Relaxed crystal structures

Sc4In2O9 (P-3c1), relaxed in r2SCAN:
{"group": "P-3c1", "cell": {"a": 5.382, "c": 14.412}, "sites": [["Sc", "4d", "1/3", "2/3", 0.022], ["Sc", "4d", "1/3", "2/3", 0.3116], ["In", "4c", 0, 0, 0.1426], ["O", "6f", 0.3069, 0, 0.25], ["O", "12g", 0.0339, 0.3764, 0.9177]]}

Sc2O3 (Ia-3), relaxed in r2SCAN:
{"group": "Ia-3", "cell": {"a": 9.836}, "sites": [["Sc", "8a", 0, 0, 0], ["Sc", "24d", 0.2859, 0, 0.25], ["O", "48e", 0.0955, 0.1415, 0.6312]]}
